Relaxed structures from a DFT study of interstitial H near the interface of Al2O3 on Al0.25Ga0.75N(0001)

They can include metastable forms and reference structures, such as a clean host or a free molecule. Learned potentials proposed many of the starting structures, and made any amorphous part.

A periodic cell (Al71Ga56H5N75O79, charge -1), relaxed in r2SCAN:
286
Lattice="11.4785 0 0 -0.4415 11.47 0 -0.3357 -0.4538 23.5157" pbc="T T T"
N 3.488 0.877 0.019
N 5.568 3.171 0.031
N 8.717 2.398 0.146
N 2.521 3.996 0.123
N 10.943 4.794 0.1
N 7.833 5.49 0.056
N 0.795 10.087 0.057
N 0.353 1.679 0.182
N 4.706 6.285 0.19
N 6.914 8.59 0.177
N 3.948 9.326 0.25
N 6.532 0.162 0.305
N 1.734 7.079 0.265
N 10.034 7.841 0.316
N 9.105 10.918 0.314
Al 5.17 1.451 0.728
Ga 2.178 2.172 0.72
Ga 10.474 3.004 0.738
Ga 7.343 3.715 0.684
Ga 4.316 4.462 0.763
Ga 1.213 5.253 0.796
Ga 9.566 5.997 0.799
Ga 6.532 6.76 0.773
Al 3.486 7.57 0.835
Ga 0.35 8.347 0.841
Ga 2.562 10.616 0.759
Ga 10.949 11.336 0.792
Al 8.279 0.717 0.87
Ga 8.662 9.089 0.891
Al 5.663 9.835 0.856
N 8.241 0.679 2.744
N 5.176 1.391 2.666
N 2.159 2.162 2.688
N 10.52 2.964 2.687
N 7.398 3.724 2.673
N 4.323 4.487 2.716
N 1.245 5.3 2.743
N 9.615 6.008 2.747
N 6.525 6.794 2.722
N 3.406 7.555 2.717
N 5.663 9.892 2.737
N 2.557 10.665 2.714
N 10.951 11.367 2.729
N 0.399 8.303 2.776
N 8.727 9.088 2.803
Al 6.508 0.181 3.337
Al 3.45 0.928 3.334
Ga 0.372 1.691 3.34
Ga 8.736 2.472 3.34
Ga 5.645 3.191 3.321
Ga 2.556 3.969 3.332
Ga 3.874 9.359 3.343
Ga 10.955 4.741 3.367
Ga 7.836 5.499 3.35
Ga 4.758 6.279 3.35
Al 1.692 7.043 3.357
Ga 10.074 7.802 3.369
Ga 6.954 8.575 3.396
Ga 0.811 10.113 3.385
Ga 9.168 10.892 3.38
N 6.535 0.177 5.232
N 3.424 0.893 5.247
N 1.691 7.035 5.242
N 0.334 1.712 5.289
N 8.791 2.472 5.287
N 5.666 3.212 5.273
N 2.57 3.966 5.275
N 10.948 4.696 5.317
N 7.828 5.541 5.295
N 4.814 6.31 5.302
N 10.053 7.837 5.311
N 7 8.557 5.338
N 3.853 9.382 5.288
N 0.843 10.127 5.324
N 9.187 10.842 5.324
Ga 8.301 0.679 5.922
Ga 5.195 1.43 5.904
Ga 2.114 2.188 5.939
Al 10.517 2.941 5.917
Ga 7.438 3.735 5.922
Ga 4.34 4.502 5.893
Ga 1.254 5.253 5.919
Ga 9.626 6.02 5.909
Al 6.552 6.801 5.909
Ga 3.447 7.575 5.915
Ga 0.374 8.321 5.914
Al 8.749 9.087 5.906
Ga 5.647 9.865 5.908
Al 2.567 10.628 5.92
Ga -0.074 -0.088 5.956
N 10.511 2.862 7.801
N 4.309 4.491 7.831
N 9.666 6.003 7.835
N 6.571 6.807 7.79
N 0.399 8.31 7.845
N 8.769 9.108 7.784
N 5.602 9.877 7.848
N 2.593 10.605 7.817
N -0.033 -0.063 7.91
N 8.304 0.702 7.877
N 5.189 1.453 7.852
N 2.083 2.225 7.917
N 7.477 3.706 7.87
N 1.316 5.225 7.866
N 3.466 7.619 7.864
Ga 10.975 4.681 8.431
Ga 4.798 6.299 8.417
Ga 6.992 8.625 8.42
Ga 6.525 0.187 8.499
Ga 3.424 0.918 8.503
Al 0.348 1.684 8.533
Al 8.779 2.445 8.457
Ga 5.673 3.243 8.452
Al 2.606 3.97 8.479
Ga 7.901 5.537 8.507
Ga 1.704 7.037 8.498
Ga 10.096 7.804 8.463
Al 3.881 9.374 8.469
Ga 0.832 10.08 8.534
Ga 9.215 10.875 8.499
N 8.804 2.464 10.349
N 11.051 4.542 10.308
N 4.804 6.287 10.338
N 6.967 8.724 10.347
N 5.661 3.277 10.396
N 2.72 3.966 10.395
N 7.882 5.57 10.448
N 10.116 7.845 10.353
N 3.88 9.408 10.366
N 9.225 10.891 10.449
N 6.482 0.2 10.458
N 3.411 0.884 10.473
N 0.336 1.64 10.488
N 1.715 7.003 10.479
N 0.89 10.039 10.498
Ga 7.473 3.757 10.915
Ga 1.264 5.16 10.895
Ga 6.56 6.892 10.927
Ga 5.162 1.518 11.018
Ga 2.113 2.215 11.028
Al 10.502 2.92 11.021
Al 4.43 4.569 10.989
Ga 3.508 7.588 10.963
Ga 8.791 9.082 10.963
Al 5.617 9.906 10.998
Ga 8.3 0.686 11.064
Ga 0.347 8.239 11.135
Al 2.578 10.597 11.105
Ga -0.035 -0.2 11.159
Ga 9.83 5.99 11.317
H 8.261 0.708 12.599
O 6.54 7.485 12.679
O 5.303 9.935 12.74
O 7.371 3.489 12.803
O 4.74 4.779 12.77
O 1.163 4.915 12.751
O 3.825 7.482 12.784
O 9.078 8.906 12.816
O 4.774 2.024 12.856
O 10.423 2.943 12.886
O 2.578 10.808 12.905
O 1.898 2.35 12.976
O -0.257 10.75 12.986
O 0.262 7.953 13.084
H 7.727 5.361 13.195
O 8.363 5.995 13.544
Al 5.681 3.405 13.641
Al 0.558 3.454 13.635
Al 8.05 7.747 13.625
Al 0.695 6.339 13.723
Al 5.25 8.303 13.687
Al 8.798 2.907 13.798
Al 3.919 6.038 13.808
Al 4.139 10.75 13.843
Al 10.581 9.228 13.917
Al 3.348 2.14 13.972
Al 1.128 11.183 14.174
O 8.675 1.314 14.625
O 2.32 6.178 14.641
O 10.986 5.451 14.673
O 5.534 0.392 14.839
O 4.107 3.53 14.849
O 6.904 8.574 14.824
O 5.087 6.761 14.905
O 4.192 9.308 14.872
O 3.099 0.683 15.001
O 0.423 0.849 15.035
O 6.632 2.914 15.115
Al 9.208 5.724 15.098
O 9.471 7.621 15.071
O 9.455 10.213 15.089
Al 10.153 0.466 15.241
O 8.961 3.941 15.189
O 0.728 9.713 15.154
Al 7.031 1.094 15.439
O 0.828 3.38 15.389
Al 8.004 9.562 15.868
O 7.434 5.822 15.974
Al 6.435 7.25 16.08
Al 7.398 4.064 16.327
Al -0.123 4.751 16.33
Al 4.497 0.754 16.37
Al 2.305 6.354 16.406
O 7.273 11.044 16.409
Al 0.535 1.94 16.553
Al 4.289 3.845 16.598
Al 3.972 9.037 16.562
O 2.463 8.105 16.74
O 10.299 1.27 16.784
Al 0.957 9.145 16.788
O 9.746 5.733 16.921
O 0.738 6.095 16.981
Al 9.579 7.528 16.995
O 6.132 1.34 17.057
O 3.772 2.25 17.148
O 7.945 8.276 17.082
O 5.236 7.95 17.247
O 5.844 4.282 17.331
O 3.25 5.136 17.282
O 10.785 8.798 17.336
O 3.927 10.663 17.31
O -0.232 3.409 17.549
O 8.468 3.683 17.754
Al 7.153 0.293 17.94
O 1.479 1.322 17.998
Al 9.607 2.375 17.962
O 1.557 9.818 18.377
Al 9.034 5.243 18.596
O 8.477 1.103 18.664
Al 3.254 2.232 18.837
O 9.695 7.168 18.934
Al 5.03 7.573 18.97
Al 10.26 9.211 19.025
Al 1.504 -0.077 19.111
Al 5.843 4.516 19.121
O 5.888 10.695 19.082
O 2.085 3.596 19.198
Al 2.886 5.23 19.233
O 8.672 10.04 19.247
Al 4.07 10.573 19.222
O -0.644 10.925 19.209
Al 0.26 3.368 19.331
O 4.611 5.909 19.328
O 3.722 8.737 19.286
O 1.674 6.575 19.393
O 3.377 0.523 19.48
O 10.549 2.06 19.491
O 10.618 4.85 19.512
Al 1.931 8.376 19.539
Al 9.833 0.391 19.578
O 4.751 3.152 19.583
O 7.488 5.133 19.601
Al -0.191 6.581 19.696
Al 7.094 9.582 19.702
O 6.478 7.992 19.801
O 0.121 8.44 19.974
O 1.567 -0.344 21.033
O 6.696 1.982 21.225
O 0.529 3.522 21.214
O 3.012 5.031 21.178
O 3.978 10.536 21.196
O 9.278 0.529 21.3
O 3.364 2.189 21.447
Al 5.199 2.826 21.444
O 5.768 4.663 21.411
O 2.042 8.594 21.36
O 8.915 3.764 21.467
Al 7.568 5.042 21.523
O 10.815 6.291 21.464
O 7.206 9.669 21.482
Al 3.163 0.369 21.562
O 8.004 6.839 21.607
O 4.806 7.552 21.59
O 9.999 9.194 21.61
Al 0.464 9.515 21.633
Al 10.576 4.466 21.699
Al 8.317 2.035 21.768
Al 2.215 3.55 21.762
Al 4.442 5.804 21.837
Al 6.609 7.986 21.751
Al 3.665 8.924 21.904
Al 9.615 7.456 22.006
Al 8.72 10.388 22.011
H 0.016 1.204 22.676
H 6.22 -0.309 22.795
H 1.363 6.645 22.76

A periodic cell (Al71Ga56H5N75O79, charge +1), relaxed in r2SCAN:
286
Lattice="11.4785 0 0 -0.4415 11.47 0 -0.3357 -0.4538 23.5157" pbc="T T T"
N 3.49 0.885 0.017
N 5.575 3.178 0.039
N 2.528 3.999 0.124
N 10.946 4.794 0.12
N 7.84 5.495 0.068
N 0.799 10.09 0.064
N 0.353 1.683 0.2
N 8.72 2.398 0.152
N 4.708 6.289 0.211
N 6.917 8.593 0.184
N 6.533 0.164 0.318
N 1.731 7.081 0.28
N 10.037 7.843 0.327
N 3.944 9.326 0.257
N 9.112 10.922 0.334
Al 5.172 1.458 0.728
Ga 2.178 2.179 0.724
Ga 7.346 3.72 0.688
Ga 10.471 3.005 0.752
Ga 4.32 4.463 0.77
Ga 1.218 5.255 0.805
Ga 9.566 6.001 0.812
Ga 6.537 6.765 0.783
Al 3.481 7.573 0.849
Ga 2.562 10.623 0.761
Ga 10.954 11.34 0.808
Al 8.28 0.72 0.882
Ga 0.35 8.353 0.854
Ga 8.663 9.092 0.9
Al 5.662 9.837 0.86
N 5.165 1.398 2.675
N 2.147 2.173 2.702
N 10.509 2.974 2.708
N 7.392 3.732 2.691
N 4.31 4.494 2.731
N 6.517 6.805 2.74
N 3.39 7.565 2.737
N 5.654 9.899 2.749
N 2.545 10.674 2.724
N 8.234 0.689 2.763
N 1.234 5.309 2.76
N 9.606 6.02 2.768
N 0.387 8.313 2.796
N 8.718 9.097 2.818
N 10.943 11.376 2.752
Al 6.496 0.19 3.339
Al 3.437 0.937 3.335
Ga 5.632 3.198 3.318
Ga 2.541 3.98 3.34
Ga 4.745 6.289 3.349
Ga 3.863 9.37 3.346
Ga 0.36 1.702 3.352
Ga 8.729 2.481 3.353
Ga 10.945 4.752 3.375
Ga 7.826 5.509 3.356
Al 1.675 7.051 3.374
Ga 10.062 7.815 3.381
Ga 6.947 8.588 3.404
Ga 0.801 10.122 3.397
Ga 9.158 10.898 3.391
N 6.516 0.19 5.245
N 3.401 0.906 5.256
N 0.308 1.728 5.316
N 8.779 2.487 5.32
N 5.639 3.224 5.283
N 2.538 3.985 5.298
N 10.925 4.716 5.339
N 7.806 5.558 5.316
N 4.788 6.325 5.31
N 1.659 7.047 5.276
N 10.028 7.854 5.338
N 3.833 9.398 5.302
N 0.818 10.139 5.349
N 9.166 10.851 5.349
N 6.986 8.577 5.36
Ga 8.28 0.689 5.922
Ga 5.169 1.439 5.897
Ga 2.093 2.2 5.94
Al 10.505 2.969 5.938
Ga 7.409 3.746 5.906
Ga 4.313 4.518 5.882
Ga 1.219 5.266 5.943
Ga 9.606 6.04 5.907
Al 6.522 6.822 5.899
Ga 3.423 7.592 5.91
Ga 0.342 8.339 5.934
Al 8.73 9.102 5.934
Ga 5.626 9.88 5.909
Al 2.544 10.643 5.923
Ga 11.38 -0.072 5.965
N 4.266 4.51 7.831
N 6.524 6.834 7.789
N 8.751 9.125 7.842
N 2.56 10.622 7.828
N -0.073 -0.039 7.936
N 8.281 0.724 7.893
N 5.156 1.46 7.858
N 2.055 2.239 7.925
N 10.504 2.922 7.853
N 7.433 3.723 7.874
N 1.251 5.24 7.926
N 9.625 6.034 7.856
N 3.428 7.638 7.868
N 0.345 8.332 7.889
N 5.579 9.894 7.864
Al 8.756 2.472 8.43
Ga 5.618 3.251 8.421
Ga 7.841 5.563 8.424
Ga 4.752 6.315 8.405
Ga 6.957 8.641 8.435
Ga 6.497 0.206 8.495
Ga 3.389 0.934 8.506
Al 0.33 1.703 8.539
Al 2.569 3.982 8.471
Ga 10.911 4.736 8.491
Ga 1.676 7.068 8.5
Ga 10.057 7.815 8.5
Al 3.851 9.393 8.466
Ga 0.802 10.11 8.535
Ga 9.182 10.91 8.526
N 8.783 2.517 10.32
N 4.764 6.294 10.331
N 5.609 3.289 10.385
N 2.656 3.991 10.386
N 7.817 5.588 10.379
N 6.933 8.722 10.375
N 3.852 9.432 10.366
N 6.458 0.223 10.473
N 3.366 0.904 10.486
N 0.3 1.697 10.495
N 10.879 4.717 10.476
N 1.692 7.045 10.48
N 10.056 7.788 10.456
N 0.838 10.064 10.507
N 9.177 10.934 10.517
Ga 7.412 3.766 10.777
Ga 1.242 5.216 10.886
Ga 6.494 6.898 10.935
Ga 8.249 0.761 11.044
Ga 5.117 1.525 11.021
Al 10.467 2.952 11.043
Al 4.374 4.582 10.983
Ga 3.491 7.617 10.967
Ga 8.732 9.124 11.019
Al 5.588 9.921 10.99
Ga 2.083 2.244 11.062
Ga 9.55 6.031 11.132
Ga 0.341 8.271 11.143
Al 2.547 10.61 11.107
Ga -0.062 -0.164 11.204
H 8.117 1.174 12.561
O 1.179 4.984 12.715
O 6.601 7.315 12.719
O 5.353 9.899 12.734
O 4.779 2.059 12.845
O 7.466 3.789 12.757
O 4.711 4.782 12.757
O 3.872 7.503 12.773
O 9.066 8.908 12.832
O 10.417 2.952 12.871
H 7.844 4.737 12.902
O 2.593 10.773 12.905
O 1.89 2.419 12.988
O 8.904 5.98 13.012
O 0.217 7.85 13.041
O -0.254 10.712 13.002
Al 8.152 7.602 13.577
Al 5.621 3.446 13.668
Al 0.527 3.561 13.674
Al 5.338 8.282 13.699
Al 8.802 2.759 13.781
Al 3.965 6.067 13.794
Al 0.833 6.358 13.785
Al 4.165 10.704 13.837
Al 3.331 2.136 13.982
Al 10.579 9.159 13.951
Al 1.15 11.125 14.189
O 8.736 1.193 14.643
O -0.36 5.305 14.577
O 2.4 6.17 14.655
O 5.553 0.375 14.8
Al 9.347 5.658 14.848
O 6.971 8.524 14.758
O 6.771 2.859 14.946
O 4.167 3.503 14.862
O 5.108 6.749 14.909
O 4.254 9.281 14.873
O 3.119 0.665 14.989
O 9.598 7.538 14.964
O 0.469 0.768 15.081
O 9.056 3.892 15.065
O 0.757 9.614 15.113
O 9.486 10.136 15.14
Al 10.211 0.382 15.297
Al 7.069 1.016 15.411
O 0.888 3.332 15.403
O 7.513 5.788 15.5
Al 8.003 9.5 15.863
Al 6.512 7.189 16.015
Al 7.507 4.077 16.176
Al -0.092 4.714 16.33
Al 4.529 0.743 16.352
Al 2.355 6.351 16.428
O 7.254 10.963 16.419
Al 0.576 1.91 16.568
Al 4.328 3.845 16.609
Al 4.043 9.02 16.57
O 2.525 8.095 16.737
O 10.336 1.25 16.799
O 9.75 5.656 16.795
O 0.727 6.15 16.846
Al 0.995 9.099 16.775
Al 9.668 7.44 16.923
O 6.188 1.355 16.993
O 7.994 8.105 16.97
O 3.82 2.241 17.139
O 5.935 4.366 17.201
O 5.319 7.922 17.219
O 3.256 5.102 17.285
O 10.806 8.768 17.293
O 3.974 10.658 17.298
O -0.193 3.392 17.548
O 8.493 3.676 17.662
Al 7.16 0.29 17.93
O 1.524 1.314 18.008
Al 9.623 2.365 17.954
O 1.569 9.798 18.359
O 8.492 1.094 18.645
Al 9.079 5.224 18.558
Al 3.264 2.216 18.823
O 9.729 7.084 18.841
Al 5.071 7.568 18.947
Al 5.893 4.524 19.042
Al 10.282 9.208 18.971
Al 1.526 -0.097 19.111
O 5.902 10.714 19.095
O 2.106 3.583 19.209
O 8.679 10.004 19.19
Al 4.09 10.56 19.229
O -0.631 10.915 19.183
Al 0.28 3.353 19.344
Al 2.927 5.21 19.254
O 4.655 5.899 19.28
O 1.685 6.55 19.345
O 3.744 8.721 19.252
O 3.403 0.51 19.478
O 10.56 2.051 19.486
O 4.789 3.176 19.519
O 10.646 4.828 19.485
Al 1.944 8.355 19.524
Al 9.846 0.381 19.568
O 7.525 5.108 19.561
Al -0.184 6.559 19.693
Al 7.107 9.605 19.727
O 6.495 8.011 19.804
O 0.114 8.413 19.944
O 1.582 -0.355 21.022
O 6.708 1.984 21.215
O 0.543 3.521 21.222
O 3.042 5.033 21.173
O 3.983 10.515 21.196
O 9.286 0.517 21.29
O 2.043 8.575 21.343
O 3.399 2.198 21.423
Al 5.222 2.844 21.421
O 5.787 4.669 21.418
O 8.927 3.76 21.469
Al 7.583 5.039 21.513
O 10.808 6.276 21.453
O 7.233 9.671 21.496
Al 3.181 0.368 21.555
O 8.013 6.835 21.598
O 4.816 7.545 21.59
O 10.017 9.19 21.617
Al 0.469 9.51 21.633
Al 10.585 4.455 21.722
Al 8.326 2.03 21.77
Al 2.235 3.55 21.759
Al 6.619 7.986 21.754
Al 4.464 5.802 21.863
Al 3.664 8.909 21.909
Al 9.622 7.451 22.015
Al 8.744 10.388 22.033
H 0.011 1.207 22.693
H 6.226 -0.307 22.808
H 1.361 6.65 22.775

A periodic cell (Al71Ga56H5N75O79, charge -1), relaxed in r2SCAN:
286
Lattice="11.4785 0 0 -0.4415 11.47 0 -0.3357 -0.4538 23.5157" pbc="T T T"
N 3.49 0.885 0.018
N 5.575 3.177 0.038
N 8.72 2.399 0.149
N 2.525 3.999 0.121
N 10.947 4.797 0.108
N 7.841 5.495 0.065
N 0.799 10.091 0.062
N 0.354 1.682 0.194
N 4.709 6.291 0.199
N 6.92 8.594 0.185
N 6.533 0.163 0.315
N 1.734 7.081 0.275
N 10.039 7.845 0.321
N 3.948 9.33 0.257
N 9.111 10.922 0.323
Al 5.172 1.458 0.728
Ga 2.179 2.178 0.724
Ga 10.473 3.007 0.745
Ga 7.345 3.719 0.687
Ga 4.319 4.464 0.765
Ga 1.217 5.254 0.804
Ga 9.569 6 0.807
Ga 6.536 6.763 0.78
Al 3.485 7.573 0.844
Ga 2.563 10.623 0.762
Ga 10.953 11.338 0.805
Al 8.281 0.718 0.878
Ga 0.352 8.351 0.85
Ga 8.666 9.092 0.897
Al 5.664 9.835 0.863
N 5.166 1.388 2.67
N 2.15 2.163 2.696
N 10.512 2.965 2.697
N 7.393 3.721 2.683
N 4.311 4.486 2.723
N 6.517 6.794 2.733
N 3.393 7.554 2.73
N 5.656 9.887 2.746
N 2.547 10.663 2.722
N 10.945 11.365 2.746
N 8.236 0.676 2.755
N 1.236 5.3 2.755
N 9.607 6.008 2.759
N 0.389 8.301 2.789
N 8.721 9.085 2.812
Al 6.497 0.178 3.34
Al 3.438 0.926 3.34
Ga 5.634 3.189 3.321
Ga 2.545 3.97 3.344
Ga 0.362 1.693 3.353
Ga 8.73 2.47 3.351
Ga 10.946 4.741 3.38
Ga 7.827 5.496 3.359
Ga 4.747 6.278 3.355
Al 1.678 7.041 3.376
Ga 10.065 7.8 3.384
Ga 6.949 8.573 3.407
Ga 3.864 9.358 3.351
Ga 0.803 10.108 3.401
Ga 9.16 10.884 3.394
N 6.515 0.168 5.236
N 3.401 0.886 5.255
N 0.311 1.712 5.306
N 8.781 2.465 5.303
N 5.643 3.204 5.275
N 2.545 3.965 5.292
N 10.927 4.695 5.334
N 7.807 5.534 5.308
N 4.791 6.305 5.309
N 1.661 7.03 5.27
N 10.032 7.826 5.331
N 3.835 9.376 5.299
N 0.821 10.114 5.344
N 9.172 10.824 5.342
N 6.987 8.552 5.354
Ga 8.282 0.666 5.921
Ga 5.174 1.421 5.908
Al 10.502 2.946 5.945
Ga 7.414 3.721 5.921
Ga 4.32 4.495 5.898
Ga 1.226 5.245 5.948
Ga 9.603 6.013 5.927
Al 6.527 6.795 5.913
Ga 3.424 7.57 5.923
Al 8.734 9.071 5.938
Ga 5.63 9.858 5.918
Al 2.547 10.621 5.93
Ga 11.388 -0.089 5.967
Ga 2.093 2.183 5.953
Ga 0.341 8.313 5.95
N 10.495 2.887 7.841
N 4.278 4.481 7.836
N 6.529 6.796 7.794
N 8.756 9.073 7.829
N 2.562 10.592 7.826
N -0.057 -0.059 7.919
N 8.283 0.68 7.867
N 5.161 1.436 7.853
N 2.055 2.218 7.928
N 7.443 3.681 7.865
N 1.268 5.214 7.908
N 9.616 5.987 7.86
N 3.429 7.61 7.873
N 0.34 8.296 7.897
N 5.58 9.861 7.86
Ga 4.758 6.287 8.426
Ga 6.961 8.605 8.446
Ga 6.503 0.178 8.505
Ga 3.397 0.909 8.512
Al 8.751 2.42 8.461
Ga 5.641 3.224 8.462
Al 2.579 3.959 8.487
Ga 10.922 4.698 8.499
Ga 7.836 5.506 8.48
Ga 1.675 7.034 8.52
Ga 10.05 7.755 8.541
Al 3.853 9.365 8.477
Ga 0.8 10.081 8.549
Ga 9.196 10.865 8.499
Al 0.316 1.686 8.564
N 8.771 2.395 10.322
N 4.757 6.272 10.345
N 5.622 3.26 10.391
N 2.672 3.964 10.401
N 10.94 4.681 10.428
N 7.77 5.529 10.411
N 6.931 8.695 10.377
N 3.849 9.401 10.371
N 9.223 10.85 10.432
N 6.456 0.186 10.459
N 3.374 0.871 10.476
N 0.283 1.692 10.504
N 1.689 7.01 10.496
N 10.04 7.691 10.484
N 0.839 10.027 10.51
Ga 1.246 5.172 10.905
Ga 5.136 1.506 11.03
Ga 2.079 2.204 11.041
Ga 7.462 3.689 10.976
Al 4.401 4.547 10.998
Ga 6.496 6.865 10.965
Ga 3.483 7.588 10.979
Ga 8.76 9.075 10.992
Al 5.586 9.902 11.002
Ga 8.286 0.644 11.065
Al 10.391 2.987 11.134
Al 2.544 10.585 11.114
Ga -0.068 -0.173 11.188
Ga 0.311 8.227 11.151
Ga 9.502 5.86 11.255
H 9.203 4.157 12.039
H 8.329 0.593 12.598
O 6.547 7.397 12.726
O 5.296 9.933 12.74
O 7.246 3.225 12.778
O 4.734 4.759 12.768
O 1.112 4.925 12.751
O 3.837 7.482 12.79
O 9.044 9.028 12.829
O 4.736 1.978 12.86
O 2.572 10.785 12.907
O 1.939 2.352 12.981
O 10.583 2.708 12.974
O -0.25 10.732 12.997
O 8.95 6.246 13.062
O 0.225 7.87 13.055
Al 8.841 2.934 13.641
Al 5.667 3.36 13.647
Al 8.1 7.74 13.551
Al 0.614 3.408 13.657
Al 5.271 8.323 13.7
Al 3.98 6.037 13.811
Al 0.818 6.351 13.778
Al 4.143 10.785 13.857
Al 3.355 2.116 13.997
Al 10.554 9.205 13.959
Al 1.137 11.145 14.177
O 8.687 1.376 14.607
O -0.402 5.485 14.674
O 2.389 6.16 14.662
O 5.581 0.415 14.841
O 4.105 3.523 14.843
Al 9.302 5.789 14.798
O 6.94 8.61 14.772
O 5.081 6.804 14.929
O 4.21 9.335 14.877
O 3.149 0.634 14.999
O 8.986 4.026 14.989
O 9.568 7.702 15.034
O 0.48 0.831 15.062
O 0.744 9.656 15.133
O 9.48 10.263 15.106
Al 10.174 0.521 15.2
O 6.609 2.963 15.159
Al 7.067 1.153 15.44
O 0.864 3.392 15.408
O 7.511 5.907 15.579
Al 8.022 9.588 15.838
Al 6.491 7.283 16.023
Al 7.494 4.177 16.171
Al -0.132 4.78 16.331
Al 4.549 0.755 16.375
Al 2.345 6.342 16.433
O 7.293 11.058 16.41
Al 0.559 1.955 16.556
Al 4.37 3.862 16.578
Al 4.009 9.04 16.563
O 2.502 8.099 16.746
O 10.316 1.311 16.757
Al 0.983 9.126 16.781
O 9.729 5.74 16.856
Al 9.616 7.522 16.929
O 0.757 6.115 16.976
O 7.965 8.241 17.016
O 6.159 1.356 17.071
O 3.821 2.268 17.13
O 5.292 7.967 17.236
O 5.927 4.451 17.251
O 3.286 5.119 17.294
O 10.807 8.798 17.323
O 3.961 10.666 17.317
O -0.215 3.433 17.547
O 8.494 3.719 17.649
Al 7.18 0.301 17.937
Al 9.614 2.399 17.94
O 1.515 1.343 18.001
O 1.576 9.821 18.367
Al 9.07 5.262 18.557
O 8.497 1.127 18.659
Al 3.259 2.242 18.803
O 9.718 7.162 18.904
Al 5.061 7.591 18.953
Al 10.274 9.213 19
Al 1.524 -0.073 19.104
Al 5.884 4.555 19.057
O 5.912 10.715 19.094
O 2.102 3.603 19.208
Al 2.924 5.229 19.239
O 8.686 10.042 19.23
Al 4.095 10.584 19.221
O -0.628 10.934 19.192
Al 0.274 3.383 19.327
O 4.643 5.93 19.327
O 3.746 8.746 19.284
O 1.699 6.577 19.392
O 3.4 0.536 19.478
O 10.564 2.076 19.476
O 4.78 3.198 19.535
O 10.633 4.859 19.503
Al 1.952 8.38 19.534
Al 9.852 0.407 19.567
O 7.526 5.127 19.58
Al -0.175 6.588 19.689
Al 7.111 9.601 19.715
O 6.497 8.008 19.807
O 0.133 8.446 19.966
O 1.583 -0.336 21.026
O 6.706 1.994 21.219
O 0.542 3.533 21.215
O 3.038 5.037 21.179
O 3.992 10.543 21.201
O 9.294 0.536 21.295
O 3.397 2.207 21.436
Al 5.217 2.854 21.413
O 5.789 4.678 21.423
O 2.054 8.601 21.358
O 8.928 3.768 21.471
Al 7.585 5.047 21.513
O 10.825 6.296 21.461
O 7.227 9.677 21.493
Al 3.181 0.382 21.553
O 8.015 6.842 21.607
O 4.821 7.563 21.601
O 10.015 9.2 21.616
Al 0.475 9.522 21.629
Al 10.587 4.472 21.703
Al 8.326 2.04 21.768
Al 2.231 3.558 21.755
Al 4.462 5.815 21.845
Al 6.622 7.993 21.755
Al 3.675 8.931 21.907
Al 9.627 7.461 22.009
Al 8.74 10.398 22.019
H 0.014 1.204 22.687
H 6.223 -0.309 22.805
H 1.361 6.647 22.77
